Relaxed structures from a DFT study of these cases:
- dimethylbis(methylcyclopentadienyl)hafnium adsorbed on amorphous Al2O3 with 7.2 OH per nm²
- the reaction O-H* + Hf(MeCp)2Me2 → O-Hf(MeCp)2Me* + CH4 (Hf(MeCp)2Me2 = dimethylbis(methylcyclopentadienyl)hafnium) on amorphous Al2O3 with 7.2 OH per nm²
- the reaction O-H* + Hf(MeCp)2Me2 → O-Hf(MeCp)Me2* + MeCpH (Hf(MeCp)2Me2 = dimethylbis(methylcyclopentadienyl)hafnium) on amorphous Al2O3 with 7.2 OH per nm²
- the reaction Hf(MeCp)2Me2 → Hf(MeCp)2Me* + Me* (Hf(MeCp)2Me2 = dimethylbis(methylcyclopentadienyl)hafnium) on amorphous Al2O3 with 7.2 OH per nm²

They can include metastable forms and reference structures, such as a clean host or a free molecule. Learned potentials proposed many of the starting structures, and made any amorphous part.

A slab (Al72C13H44HfO122), relaxed in r2SCAN+rVV10 with the first 104 atoms held:
252
Lattice="14.9465 0 0 -0.4733 14.8365 0 0 0 35" pbc="T T F"
H 10.179 3.767 6
H 2.469 11.185 6
H 1.038 0.044 6.198
H 8.275 7.462 6.198
H 3.041 3.541 6.731
H 10.277 10.959 6.731
O 0.355 0.411 6.761
O 10.582 3.503 6.828
O 7.592 7.829 6.761
O 2.872 10.921 6.828
H 12.92 3.476 7.071
H 5.21 10.894 7.071
O 3.419 3.941 7.52
O 10.655 11.36 7.52
H 5.532 0.909 7.611
H 12.769 8.327 7.611
O 12.959 4.206 7.703
H 6.51 6.627 7.696
O 5.249 11.624 7.703
H 13.746 14.045 7.696
O 0.908 3.279 7.923
O 9.609 5.759 7.856
O 8.144 10.697 7.923
O 1.899 13.177 7.856
O 2.869 1.349 8.008
O 5.553 1.782 8.013
O 10.106 8.767 8.008
O 12.79 9.2 8.013
O 9.796 0.95 8.106
Al 0.861 1.464 8.097
Al 9.611 2.621 8.104
O 7.967 3.343 8.13
Al 11.228 4.802 8.081
O 2.086 8.368 8.106
Al 8.097 8.882 8.097
Al 1.901 10.039 8.104
O 0.257 10.761 8.13
Al 3.518 12.22 8.081
O 6.422 5.827 8.281
O 13.659 13.245 8.281
Al 8.092 5.105 8.485
Al 0.382 12.523 8.485
Al 4.02 2.601 8.626
O 11.853 6.381 8.639
Al 11.257 10.019 8.626
O 4.143 13.8 8.639
O 14.058 1.818 8.656
O 6.348 9.236 8.656
Al 2.06 4.405 8.78
Al 10.14 7.227 8.85
Al 9.296 11.824 8.78
Al 2.43 14.646 8.85
Al 14.329 3.702 8.858
Al 6.62 11.12 8.858
O 3.364 5.818 9.201
O 10.6 13.236 9.201
Al 6.812 2.434 9.336
O 10.482 3.667 9.326
Al 14.048 9.853 9.336
O 2.772 11.086 9.326
Al 10.332 0.011 9.432
O 1.192 0.202 9.424
Al 2.622 7.429 9.432
O 8.428 7.62 9.424
O 5.396 3.583 9.509
O 0.506 5.039 9.528
Al 5.085 5.312 9.5
O 12.633 11.001 9.509
O 7.743 12.458 9.528
Al 12.322 12.73 9.5
O 2.82 3.28 9.972
O 10.057 10.698 9.972
Al 12.64 7.015 10.114
Al 4.93 14.433 10.114
O 6.635 0.832 10.174
Al 13.199 1.684 10.16
O 8.344 5.219 10.245
O 13.872 8.251 10.174
Al 5.489 9.102 10.16
O 0.634 12.638 10.245
O 11.574 0.961 10.329
O 3.864 8.38 10.329
O 13.266 3.426 10.36
O 5.556 10.844 10.36
O 3.74 0.205 10.503
O 10.977 7.623 10.503
O 8.234 2.634 10.619
O 0.524 10.052 10.619
Al 7.493 6.852 10.739
O 1.411 7.275 10.674
Al -0.216 14.27 10.739
O 8.648 14.694 10.674
Al 9.451 3.925 10.782
Al 1.741 11.344 10.782
O 5.783 6.028 10.955
O 13.02 13.446 10.955
O 13.334 5.786 11.122
O 5.624 13.205 11.122
Al 0.322 5.853 11.183
Al 7.559 13.271 11.183
O 14.385 0.993 11.252
O 6.675 8.411 11.252
Al 7.978 1.094 11.604
Al 0.268 8.512 11.604
Al 2.664 3.553 11.643
Al 9.899 10.976 11.64
Al 12.512 4.328 11.702
Al 4.802 11.747 11.701
O 10.706 4.465 11.954
O 2.997 11.885 11.952
Al 2.942 0.41 12.088
Al 11.053 0.919 12.084
Al 10.179 7.832 12.09
Al 3.34 8.341 12.083
O 1.129 4.378 12.192
O 8.621 6.937 12.214
O 8.363 11.794 12.196
O 0.909 14.355 12.216
O 4.007 4.341 12.5
O 11.243 11.759 12.494
O 9.553 1.706 12.559
O 2.828 2.097 12.57
O 0.144 6.922 12.62
O 1.842 9.121 12.569
O 10.06 9.524 12.58
O 7.376 14.337 12.615
O 12.363 2.044 12.667
Al 5.189 5.752 12.689
O 4.653 9.465 12.664
Al 12.419 13.177 12.695
O 6.639 1.692 12.772
O 13.878 9.117 12.774
Al 13.959 1.245 12.895
Al 6.247 8.66 12.898
O 3.726 6.923 13.062
O 10.964 14.345 13.07
O 11.382 7.198 13.181
O 3.669 14.603 13.184
O 6.65 4.771 13.322
O 13.879 12.197 13.335
O 12.701 4.534 13.511
O 6.234 7.07 13.534
O 4.993 11.955 13.513
O 13.47 14.496 13.537
Al 7.824 6.293 13.716
Al 0.11 13.724 13.722
Al 5.423 0.786 13.786
Al 6.651 3.112 13.829
Al 10.841 4.866 13.81
Al 12.664 8.209 13.787
Al 13.888 10.536 13.833
Al 3.132 12.3 13.808
Al 0.69 3.841 13.874
Al 7.924 11.255 13.877
O 14.485 2.518 13.953
Al 3.683 3.44 14.046
O 6.776 9.929 13.963
Al 10.907 10.846 14.035
Al 9.486 2.055 14.3
O 9.114 5.165 14.349
Al 0.34 6.879 14.324
Al 1.776 9.481 14.312
O 1.404 12.597 14.344
Al 7.577 14.289 14.315
O 5.068 2.454 14.499
Al 12.563 2.789 14.46
O 10.802 3.175 14.535
O 12.301 9.878 14.502
Al 4.846 10.215 14.458
O 3.089 10.606 14.532
H 8.691 4.248 14.657
H 0.986 11.688 14.662
O 8.085 2.934 14.792
O 2.072 3.128 14.776
O 0.112 5.204 14.804
O 0.372 10.358 14.8
O 9.298 10.534 14.794
O 7.349 12.618 14.809
O 1.327 0.06 14.946
O 9.494 0.332 14.853
O 3.98 5.091 14.907
Al 3.504 6.984 14.93
O 13.627 7.217 14.921
O 8.566 7.459 14.939
O 1.787 7.755 14.879
O 11.179 12.514 14.889
O 5.921 14.634 14.921
Al 10.731 14.405 14.956
Al 13.167 5.435 15.093
Al 5.456 12.855 15.098
O 12.305 1.095 15.196
O 4.593 8.522 15.174
O 11.392 5.749 15.343
O 3.682 13.174 15.352
Al 1.556 1.658 15.673
Al 8.783 9.05 15.666
O 13.127 3.788 15.944
H 4.027 5.042 15.879
Al 9.864 6.497 15.878
O 5.407 11.209 15.946
H 11.265 12.449 15.855
Al 2.155 13.94 15.871
H 12.575 1.037 16.124
H 4.858 8.42 16.098
H 13.961 3.416 16.314
H 6.216 10.825 16.343
O 3.056 0.879 16.369
O 10.277 8.277 16.378
O 3.596 6.691 16.693
O 10.731 14.135 16.723
O 0.411 2.31 16.787
O 7.614 9.629 16.814
H 10.324 2.489 16.929
H 8.404 0.596 17.14
H 3.62 1.16 17.089
H 10.872 8.579 17.064
H 10.735 11.089 17.242
O 9.194 5.836 17.31
H 2.959 7.103 17.275
H 12.446 11.605 17.274
O 1.446 13.257 17.28
H 0.016 1.768 17.479
H 9.198 4.896 17.489
H 1.671 12.366 17.542
H 7.397 9.065 17.558
C 9.973 2.012 17.836
H 13.027 1.815 17.907
C 11.606 11.258 17.881
H 13.819 0.213 18.042
C 8.968 1.026 17.953
H 11.908 10.288 18.295
C 13.09 0.895 18.498
H 12.053 3.66 18.614
Hf 10.619 14.664 18.567
C 11.28 12.208 18.981
C 10.474 2.303 19.131
H 9.076 11.965 19.198
C 8.866 0.672 19.315
H 13.483 1.184 19.478
C 11.424 3.403 19.468
C 9.993 12.428 19.539
H 13.254 13.072 19.505
H 10.865 4.303 19.739
C 12.195 12.995 19.705
H 7.711 14.781 19.73
C 9.798 1.46 20.04
H 12.068 3.144 20.309
C 10.139 13.29 20.656
C 11.491 13.66 20.745
H 9.958 1.435 21.108
H 9.343 13.632 21.298
H 11.921 14.341 21.463

A slab (Al72H28O122), relaxed in r2SCAN+rVV10 with the first 104 atoms held:
222
Lattice="14.9465 0 0 -0.4733 14.8365 0 0 0 35" pbc="T T F"
H 10.179 3.767 6
H 2.469 11.185 6
H 1.038 0.044 6.198
H 8.275 7.462 6.198
H 3.041 3.541 6.731
H 10.277 10.959 6.731
O 0.355 0.411 6.761
O 10.582 3.503 6.828
O 7.592 7.829 6.761
O 2.872 10.921 6.828
H 12.92 3.476 7.071
H 5.21 10.894 7.071
O 3.419 3.941 7.52
O 10.655 11.36 7.52
H 5.532 0.909 7.611
H 12.769 8.327 7.611
O 12.959 4.206 7.703
H 6.51 6.627 7.696
O 5.249 11.624 7.703
H 13.746 14.045 7.696
O 0.908 3.279 7.923
O 9.609 5.759 7.856
O 8.144 10.697 7.923
O 1.899 13.177 7.856
O 2.869 1.349 8.008
O 5.553 1.782 8.013
O 10.106 8.767 8.008
O 12.79 9.2 8.013
O 9.796 0.95 8.106
Al 0.861 1.464 8.097
Al 9.611 2.621 8.104
O 7.967 3.343 8.13
Al 11.228 4.802 8.081
O 2.086 8.368 8.106
Al 8.097 8.882 8.097
Al 1.901 10.039 8.104
O 0.257 10.761 8.13
Al 3.518 12.22 8.081
O 6.422 5.827 8.281
O 13.659 13.245 8.281
Al 8.092 5.105 8.485
Al 0.382 12.523 8.485
Al 4.02 2.601 8.626
O 11.853 6.381 8.639
Al 11.257 10.019 8.626
O 4.143 13.8 8.639
O 14.058 1.818 8.656
O 6.348 9.236 8.656
Al 2.06 4.405 8.78
Al 10.14 7.227 8.85
Al 9.296 11.824 8.78
Al 2.43 14.646 8.85
Al 14.329 3.702 8.858
Al 6.62 11.12 8.858
O 3.364 5.818 9.201
O 10.6 13.236 9.201
Al 6.812 2.434 9.336
O 10.482 3.667 9.326
Al 14.048 9.853 9.336
O 2.772 11.086 9.326
Al 10.332 0.011 9.432
O 1.192 0.202 9.424
Al 2.622 7.429 9.432
O 8.428 7.62 9.424
O 5.396 3.583 9.509
O 0.506 5.039 9.528
Al 5.085 5.312 9.5
O 12.633 11.001 9.509
O 7.743 12.458 9.528
Al 12.322 12.73 9.5
O 2.82 3.28 9.972
O 10.057 10.698 9.972
Al 12.64 7.015 10.114
Al 4.93 14.433 10.114
O 6.635 0.832 10.174
Al 13.199 1.684 10.16
O 8.344 5.219 10.245
O 13.872 8.251 10.174
Al 5.489 9.102 10.16
O 0.634 12.638 10.245
O 11.574 0.961 10.329
O 3.864 8.38 10.329
O 13.266 3.426 10.36
O 5.556 10.844 10.36
O 3.74 0.205 10.503
O 10.977 7.623 10.503
O 8.234 2.634 10.619
O 0.524 10.052 10.619
Al 7.493 6.852 10.739
O 1.411 7.275 10.674
Al -0.216 14.27 10.739
O 8.648 14.694 10.674
Al 9.451 3.925 10.782
Al 1.741 11.344 10.782
O 5.783 6.028 10.955
O 13.02 13.446 10.955
O 13.334 5.786 11.122
O 5.624 13.205 11.122
Al 0.322 5.853 11.183
Al 7.559 13.271 11.183
O 14.385 0.993 11.252
O 6.675 8.411 11.252
Al 7.978 1.094 11.604
Al 0.268 8.512 11.604
Al 2.661 3.553 11.642
Al 9.897 10.972 11.642
Al 12.512 4.328 11.7
Al 4.802 11.746 11.702
O 10.707 4.464 11.952
O 2.997 11.884 11.951
Al 2.941 0.411 12.087
Al 11.051 0.922 12.084
Al 10.177 7.829 12.088
Al 3.34 8.341 12.084
O 1.124 4.374 12.192
O 8.62 6.932 12.21
O 8.361 11.794 12.193
O 0.908 14.354 12.215
O 4.004 4.338 12.5
O 11.238 11.758 12.502
O 9.552 1.701 12.569
O 2.819 2.099 12.575
O 0.145 6.919 12.621
O 1.84 9.118 12.57
O 10.059 9.518 12.576
O 7.383 14.339 12.622
O 12.365 2.047 12.663
Al 5.186 5.751 12.688
O 4.654 9.465 12.661
Al 12.42 13.169 12.685
O 6.639 1.697 12.77
O 13.87 9.111 12.766
Al 13.957 1.241 12.898
Al 6.244 8.66 12.897
O 3.726 6.921 13.063
O 10.961 14.34 13.065
O 11.379 7.187 13.179
O 3.671 14.611 13.177
O 6.646 4.769 13.325
O 13.877 12.188 13.324
O 12.704 4.532 13.511
O 6.233 7.068 13.531
O 4.993 11.955 13.512
O 13.466 14.486 13.53
Al 7.821 6.292 13.712
Al 0.107 13.703 13.71
Al 5.425 0.785 13.781
Al 6.649 3.111 13.834
Al 10.84 4.872 13.807
Al 12.659 8.204 13.782
Al 13.884 10.527 13.827
Al 3.129 12.286 13.811
Al 0.685 3.843 13.872
Al 7.919 11.261 13.874
O 14.494 2.504 13.97
Al 3.674 3.432 14.044
O 6.778 9.928 13.962
Al 10.906 10.846 14.044
Al 9.485 2.058 14.312
O 9.112 5.166 14.342
Al 0.342 6.879 14.326
Al 1.776 9.478 14.316
O 1.401 12.583 14.338
Al 7.578 14.296 14.327
O 5.063 2.451 14.502
Al 12.556 2.797 14.46
O 10.799 3.18 14.533
O 12.298 9.871 14.496
Al 4.848 10.214 14.461
O 3.092 10.596 14.526
H 8.693 4.256 14.659
H 0.984 11.671 14.664
O 8.08 2.931 14.801
O 2.058 3.119 14.782
O 0.11 5.203 14.806
O 0.368 10.352 14.789
O 9.291 10.537 14.786
O 7.348 12.622 14.807
O 9.5 0.334 14.882
O 3.963 5.081 14.907
Al 3.505 6.982 14.934
O 13.626 7.217 14.917
O 8.569 7.465 14.924
O 1.79 7.752 14.879
O 11.186 12.5 14.912
Al 10.742 14.399 14.934
O 5.917 14.637 14.92
O 1.3 0.027 14.955
Al 13.166 5.439 15.093
Al 5.452 12.856 15.098
O 12.309 1.103 15.173
O 4.6 8.518 15.172
O 11.39 5.756 15.341
O 3.678 13.178 15.341
Al 1.529 1.637 15.645
Al 8.767 9.058 15.655
O 13.112 3.795 15.942
H 4.008 5.03 15.879
Al 9.867 6.519 15.865
O 5.406 11.212 15.94
H 11.222 12.441 15.883
Al 2.149 13.915 15.871
H 12.647 0.985 16.07
H 4.928 8.403 16.073
O 3.032 0.877 16.35
H 13.917 3.407 16.345
O 10.271 8.299 16.366
H 6.207 10.826 16.351
O 3.593 6.669 16.69
O 10.842 14.098 16.695
O 0.33 2.191 16.778
O 7.575 9.608 16.791
H 3.712 1.205 16.938
H 10.846 8.584 17.076
O 9.178 5.865 17.293
H 3.054 7.183 17.29
O 1.572 13.135 17.282
H 10.3 14.617 17.288
H 9.302 4.948 17.529
H 7.411 9.086 17.578
H 0.687 13.238 17.622
H 0.302 1.837 17.667

A slab (Al72C8H40HfO122), relaxed in r2SCAN+rVV10 with the first 104 atoms held:
243
Lattice="14.9465 0 0 -0.4733 14.8365 0 0 0 35" pbc="T T F"
H 10.179 3.767 6
H 2.469 11.185 6
H 1.038 0.044 6.198
H 8.275 7.462 6.198
H 3.041 3.541 6.731
H 10.277 10.959 6.731
O 0.355 0.411 6.761
O 10.582 3.503 6.828
O 7.592 7.829 6.761
O 2.872 10.921 6.828
H 12.92 3.476 7.071
H 5.21 10.894 7.071
O 3.419 3.941 7.52
O 10.655 11.36 7.52
H 5.532 0.909 7.611
H 12.769 8.327 7.611
O 12.959 4.206 7.703
H 6.51 6.627 7.696
O 5.249 11.624 7.703
H 13.746 14.045 7.696
O 0.908 3.279 7.923
O 9.609 5.759 7.856
O 8.144 10.697 7.923
O 1.899 13.177 7.856
O 2.869 1.349 8.008
O 5.553 1.782 8.013
O 10.106 8.767 8.008
O 12.79 9.2 8.013
O 9.796 0.95 8.106
Al 0.861 1.464 8.097
Al 9.611 2.621 8.104
O 7.967 3.343 8.13
Al 11.228 4.802 8.081
O 2.086 8.368 8.106
Al 8.097 8.882 8.097
Al 1.901 10.039 8.104
O 0.257 10.761 8.13
Al 3.518 12.22 8.081
O 6.422 5.827 8.281
O 13.659 13.245 8.281
Al 8.092 5.105 8.485
Al 0.382 12.523 8.485
Al 4.02 2.601 8.626
O 11.853 6.381 8.639
Al 11.257 10.019 8.626
O 4.143 13.8 8.639
O 14.058 1.818 8.656
O 6.348 9.236 8.656
Al 2.06 4.405 8.78
Al 10.14 7.227 8.85
Al 9.296 11.824 8.78
Al 2.43 14.646 8.85
Al 14.329 3.702 8.858
Al 6.62 11.12 8.858
O 3.364 5.818 9.201
O 10.6 13.236 9.201
Al 6.812 2.434 9.336
O 10.482 3.667 9.326
Al 14.048 9.853 9.336
O 2.772 11.086 9.326
Al 10.332 0.011 9.432
O 1.192 0.202 9.424
Al 2.622 7.429 9.432
O 8.428 7.62 9.424
O 5.396 3.583 9.509
O 0.506 5.039 9.528
Al 5.085 5.312 9.5
O 12.633 11.001 9.509
O 7.743 12.458 9.528
Al 12.322 12.73 9.5
O 2.82 3.28 9.972
O 10.057 10.698 9.972
Al 12.64 7.015 10.114
Al 4.93 14.433 10.114
O 6.635 0.832 10.174
Al 13.199 1.684 10.16
O 8.344 5.219 10.245
O 13.872 8.251 10.174
Al 5.489 9.102 10.16
O 0.634 12.638 10.245
O 11.574 0.961 10.329
O 3.864 8.38 10.329
O 13.266 3.426 10.36
O 5.556 10.844 10.36
O 3.74 0.205 10.503
O 10.977 7.623 10.503
O 8.234 2.634 10.619
O 0.524 10.052 10.619
Al 7.493 6.852 10.739
O 1.411 7.275 10.674
Al -0.216 14.27 10.739
O 8.648 14.694 10.674
Al 9.451 3.925 10.782
Al 1.741 11.344 10.782
O 5.783 6.028 10.955
O 13.02 13.446 10.955
O 13.334 5.786 11.122
O 5.624 13.205 11.122
Al 0.322 5.853 11.183
Al 7.559 13.271 11.183
O 14.385 0.993 11.252
O 6.675 8.411 11.252
Al 7.978 1.094 11.604
Al 0.268 8.512 11.604
Al 2.661 3.553 11.642
Al 9.893 10.979 11.635
Al 12.511 4.331 11.7
Al 4.801 11.746 11.702
O 10.708 4.463 11.953
O 2.994 11.885 11.953
Al 2.939 0.411 12.086
Al 11.05 0.919 12.084
Al 10.181 7.831 12.089
Al 3.34 8.339 12.084
O 1.125 4.374 12.193
O 8.622 6.938 12.212
O 8.359 11.793 12.191
O 0.906 14.352 12.22
O 4.005 4.337 12.499
O 11.244 11.755 12.48
O 9.552 1.702 12.569
O 2.816 2.098 12.572
O 0.145 6.918 12.622
O 1.84 9.117 12.57
O 10.071 9.526 12.577
O 7.38 14.339 12.62
O 12.366 2.037 12.672
Al 5.189 5.749 12.69
O 4.653 9.464 12.66
Al 12.419 13.167 12.686
O 6.635 1.697 12.767
O 13.877 9.113 12.768
Al 13.962 1.239 12.898
Al 6.243 8.658 12.898
O 3.73 6.921 13.064
O 10.962 14.337 13.062
O 11.385 7.195 13.178
O 3.669 14.61 13.174
O 6.645 4.767 13.327
O 13.881 12.192 13.326
O 12.703 4.53 13.512
O 6.238 7.068 13.534
O 4.994 11.953 13.51
O 13.463 14.487 13.538
Al 7.828 6.294 13.717
Al 0.106 13.709 13.721
Al 5.426 0.783 13.775
Al 6.651 3.108 13.835
Al 10.838 4.867 13.812
Al 12.668 8.203 13.783
Al 13.887 10.531 13.827
Al 3.129 12.287 13.81
Al 0.688 3.838 13.874
Al 7.915 11.26 13.874
O 14.491 2.505 13.968
Al 3.678 3.434 14.043
O 6.775 9.927 13.961
Al 10.897 10.819 14.009
Al 9.488 2.051 14.317
O 9.111 5.161 14.335
Al 0.345 6.875 14.326
Al 1.776 9.478 14.315
Al 7.576 14.294 14.326
O 1.402 12.592 14.366
O 5.061 2.446 14.503
Al 12.556 2.79 14.457
O 10.799 3.179 14.537
O 12.3 9.872 14.491
Al 4.848 10.215 14.46
O 3.091 10.597 14.524
H 8.693 4.254 14.653
H 0.981 11.674 14.684
O 8.08 2.921 14.801
O 2.065 3.118 14.784
O 0.112 5.199 14.806
O 0.371 10.358 14.79
O 9.289 10.536 14.779
O 7.346 12.621 14.807
O 9.502 0.323 14.867
O 3.969 5.082 14.906
Al 3.507 6.982 14.935
O 13.631 7.214 14.919
O 8.581 7.464 14.93
O 1.791 7.752 14.879
O 11.171 12.493 14.875
Al 10.733 14.392 14.929
O 5.915 14.636 14.917
O 1.3 0.041 14.96
Al 13.167 5.434 15.094
Al 5.453 12.856 15.097
O 12.291 1.095 15.191
O 4.601 8.519 15.173
O 11.393 5.758 15.341
O 3.681 13.179 15.335
Al 1.543 1.644 15.661
Al 8.771 9.062 15.66
H 11.273 12.352 15.829
O 13.116 3.786 15.943
H 4.014 5.031 15.878
Al 9.885 6.537 15.885
O 5.404 11.213 15.939
Al 2.145 13.903 15.869
H 12.477 1.064 16.137
H 4.941 8.402 16.069
H 13.932 3.406 16.334
O 3.022 0.857 16.389
O 10.273 8.316 16.377
H 6.205 10.826 16.35
O 3.595 6.665 16.689
O 10.771 14.149 16.708
O 0.363 2.232 16.794
O 7.572 9.618 16.786
H 3.759 1.2 16.894
H 10.856 8.678 17.049
O 1.506 13.087 17.235
H 13.956 14.447 17.186
O 9.191 5.866 17.301
H 3.059 7.177 17.293
H 12.031 10.903 17.301
H 9.286 4.939 17.509
H 0.247 1.792 17.638
H 7.444 9.133 17.603
H 10.281 11.04 17.618
C 11.281 11.296 17.998
H 1.14 13.548 17.987
C 13.597 14.348 18.202
Hf 11.269 13.508 18.407
H 13.071 1.472 18.612
H 14.192 12.264 18.711
C 13.353 0.481 18.945
H 11.418 10.756 18.943
C 13.706 13.183 19.006
H 8.638 13.335 19.215
C 9.507 13.767 19.73
H 9.251 14.807 19.961
C 12.559 14.748 20.206
C 13.078 13.434 20.25
H 9.608 13.244 20.688
H 12.477 0.395 20.996
H 12.999 11.445 21.055
C 12.978 12.48 21.396
H 12.062 12.636 21.968
H 13.819 12.612 22.083

A molecule (C6H8), relaxed in r2SCAN+rVV10:
14
C6H8
H -0.062 -1.625 -0.575
C 1.098 0.159 -0.602
C -0.194 -0.556 -0.342
C -1.374 -0.031 -1.167
C -0.367 -0.401 1.139
C 0.672 0.29 1.642
C 1.586 0.639 0.557
H 1.539 0.259 -1.584
H -1.535 1.028 -0.962
H -2.289 -0.572 -0.921
H -1.185 -0.151 -2.234
H -1.213 -0.793 1.686
H 0.821 0.556 2.68
H 2.503 1.198 0.682

A slab (Al72C8H40HfO122), relaxed in r2SCAN+rVV10 with the first 104 atoms held:
243
Lattice="14.9465 0 0 -0.4733 14.8365 0 0 0 35" pbc="T T F"
H 10.179 3.767 6
H 2.469 11.185 6
H 1.038 0.044 6.198
H 8.275 7.462 6.198
H 3.041 3.541 6.731
H 10.277 10.959 6.731
O 0.355 0.411 6.761
O 10.582 3.503 6.828
O 7.592 7.829 6.761
O 2.872 10.921 6.828
H 12.92 3.476 7.071
H 5.21 10.894 7.071
O 3.419 3.941 7.52
O 10.655 11.36 7.52
H 5.532 0.909 7.611
H 12.769 8.327 7.611
O 12.959 4.206 7.703
H 6.51 6.627 7.696
O 5.249 11.624 7.703
H 13.746 14.045 7.696
O 0.908 3.279 7.923
O 9.609 5.759 7.856
O 8.144 10.697 7.923
O 1.899 13.177 7.856
O 2.869 1.349 8.008
O 5.553 1.782 8.013
O 10.106 8.767 8.008
O 12.79 9.2 8.013
O 9.796 0.95 8.106
Al 0.861 1.464 8.097
Al 9.611 2.621 8.104
O 7.967 3.343 8.13
Al 11.228 4.802 8.081
O 2.086 8.368 8.106
Al 8.097 8.882 8.097
Al 1.901 10.039 8.104
O 0.257 10.761 8.13
Al 3.518 12.22 8.081
O 6.422 5.827 8.281
O 13.659 13.245 8.281
Al 8.092 5.105 8.485
Al 0.382 12.523 8.485
Al 4.02 2.601 8.626
O 11.853 6.381 8.639
Al 11.257 10.019 8.626
O 4.143 13.8 8.639
O 14.058 1.818 8.656
O 6.348 9.236 8.656
Al 2.06 4.405 8.78
Al 10.14 7.227 8.85
Al 9.296 11.824 8.78
Al 2.43 14.646 8.85
Al 14.329 3.702 8.858
Al 6.62 11.12 8.858
O 3.364 5.818 9.201
O 10.6 13.236 9.201
Al 6.812 2.434 9.336
O 10.482 3.667 9.326
Al 14.048 9.853 9.336
O 2.772 11.086 9.326
Al 10.332 0.011 9.432
O 1.192 0.202 9.424
Al 2.622 7.429 9.432
O 8.428 7.62 9.424
O 5.396 3.583 9.509
O 0.506 5.039 9.528
Al 5.085 5.312 9.5
O 12.633 11.001 9.509
O 7.743 12.458 9.528
Al 12.322 12.73 9.5
O 2.82 3.28 9.972
O 10.057 10.698 9.972
Al 12.64 7.015 10.114
Al 4.93 14.433 10.114
O 6.635 0.832 10.174
Al 13.199 1.684 10.16
O 8.344 5.219 10.245
O 13.872 8.251 10.174
Al 5.489 9.102 10.16
O 0.634 12.638 10.245
O 11.574 0.961 10.329
O 3.864 8.38 10.329
O 13.266 3.426 10.36
O 5.556 10.844 10.36
O 3.74 0.205 10.503
O 10.977 7.623 10.503
O 8.234 2.634 10.619
O 0.524 10.052 10.619
Al 7.493 6.852 10.739
O 1.411 7.275 10.674
Al -0.216 14.27 10.739
O 8.648 14.694 10.674
Al 9.451 3.925 10.782
Al 1.741 11.344 10.782
O 5.783 6.028 10.955
O 13.02 13.446 10.955
O 13.334 5.786 11.122
O 5.624 13.205 11.122
Al 0.322 5.853 11.183
Al 7.559 13.271 11.183
O 14.385 0.993 11.252
O 6.675 8.411 11.252
Al 7.978 1.094 11.604
Al 0.268 8.512 11.604
Al 2.662 3.553 11.643
Al 9.892 10.975 11.637
Al 12.511 4.329 11.702
Al 4.803 11.745 11.702
O 10.708 4.465 11.953
O 2.998 11.884 11.951
Al 2.939 0.41 12.087
Al 11.049 0.923 12.082
Al 10.18 7.83 12.089
Al 3.342 8.34 12.084
O 1.125 4.374 12.193
O 8.621 6.937 12.212
O 8.358 11.793 12.192
O 0.907 14.354 12.212
O 4.003 4.339 12.502
O 11.24 11.754 12.481
O 9.551 1.703 12.569
O 2.821 2.098 12.575
O 0.147 6.919 12.622
O 1.842 9.12 12.568
O 10.065 9.522 12.577
O 7.382 14.337 12.621
O 12.365 2.046 12.666
Al 5.189 5.749 12.691
O 4.653 9.468 12.66
Al 12.418 13.165 12.687
O 6.634 1.694 12.767
O 13.88 9.113 12.771
Al 13.957 1.24 12.898
Al 6.244 8.66 12.898
O 3.73 6.924 13.065
O 10.964 14.341 13.057
O 11.385 7.194 13.177
O 3.664 14.603 13.182
O 6.645 4.768 13.327
O 13.881 12.189 13.323
O 12.703 4.534 13.513
O 6.237 7.069 13.535
O 4.992 11.957 13.514
O 13.464 14.486 13.532
Al 7.827 6.295 13.718
Al 0.106 13.71 13.709
Al 5.422 0.784 13.78
Al 6.65 3.108 13.833
Al 10.837 4.871 13.812
Al 12.667 8.203 13.783
Al 13.887 10.531 13.83
Al 3.133 12.295 13.806
Al 0.686 3.84 13.873
Al 7.916 11.263 13.874
O 14.49 2.506 13.968
Al 3.673 3.431 14.047
O 6.774 9.931 13.963
Al 10.902 10.828 14.017
Al 9.489 2.052 14.318
O 9.11 5.162 14.336
Al 0.346 6.877 14.327
Al 1.777 9.479 14.311
O 1.403 12.59 14.333
Al 7.578 14.296 14.327
O 5.061 2.449 14.499
Al 12.557 2.796 14.459
O 10.8 3.18 14.536
O 12.301 9.871 14.492
Al 4.848 10.217 14.461
O 3.09 10.601 14.532
H 8.693 4.254 14.654
H 0.984 11.678 14.655
O 8.08 2.923 14.798
O 2.057 3.117 14.787
O 0.112 5.202 14.807
O 0.373 10.358 14.797
O 9.291 10.542 14.78
O 7.345 12.622 14.81
O 1.314 0.045 14.934
O 9.507 0.323 14.868
O 3.962 5.082 14.908
Al 3.508 6.983 14.936
O 13.632 7.217 14.92
O 8.58 7.467 14.93
O 1.792 7.756 14.88
O 11.193 12.496 14.871
Al 10.745 14.4 14.924
O 5.915 14.635 14.917
Al 13.167 5.438 15.096
Al 5.454 12.858 15.101
O 12.306 1.101 15.177
O 4.603 8.522 15.173
O 11.393 5.762 15.342
O 3.676 13.174 15.351
Al 1.521 1.642 15.66
Al 8.772 9.065 15.657
H 11.322 12.381 15.826
O 13.114 3.791 15.945
H 4.013 5.028 15.879
Al 9.884 6.54 15.885
O 5.402 11.214 15.945
Al 2.142 13.929 15.858
H 12.569 1.03 16.103
H 4.97 8.393 16.056
H 13.922 3.404 16.345
O 3.014 0.869 16.379
O 10.273 8.322 16.378
H 6.205 10.825 16.351
O 3.599 6.667 16.69
O 10.814 14.149 16.691
O 0.328 2.199 16.792
O 7.563 9.615 16.778
H 3.63 1.167 17.048
H 10.863 8.684 17.042
O 1.403 13.235 17.247
O 9.186 5.871 17.299
H 3.072 7.183 17.298
H 9.299 4.948 17.518
H 12.181 11.034 17.476
H 1.642 12.353 17.526
H 0.245 1.776 17.649
H 7.449 9.142 17.604
H 10.402 11.058 17.593
H 14.107 14.317 17.753
C 11.335 11.367 18.091
H 12.965 1.559 18.47
Hf 11.147 13.58 18.456
C 13.491 14.4 18.638
H 8.466 13.151 18.898
C 13.129 0.641 19.019
H 11.395 10.814 19.036
C 9.187 13.74 19.482
H 8.796 14.763 19.525
H 13.906 12.454 19.633
C 13.382 13.398 19.637
C 12.507 0.295 20.249
H 9.175 13.348 20.504
C 12.492 13.851 20.641
H 11.799 0.899 20.796
H 12.005 12.046 21.708
C 12.106 13.118 21.885
H 11.161 13.488 22.284
H 12.866 13.246 22.66
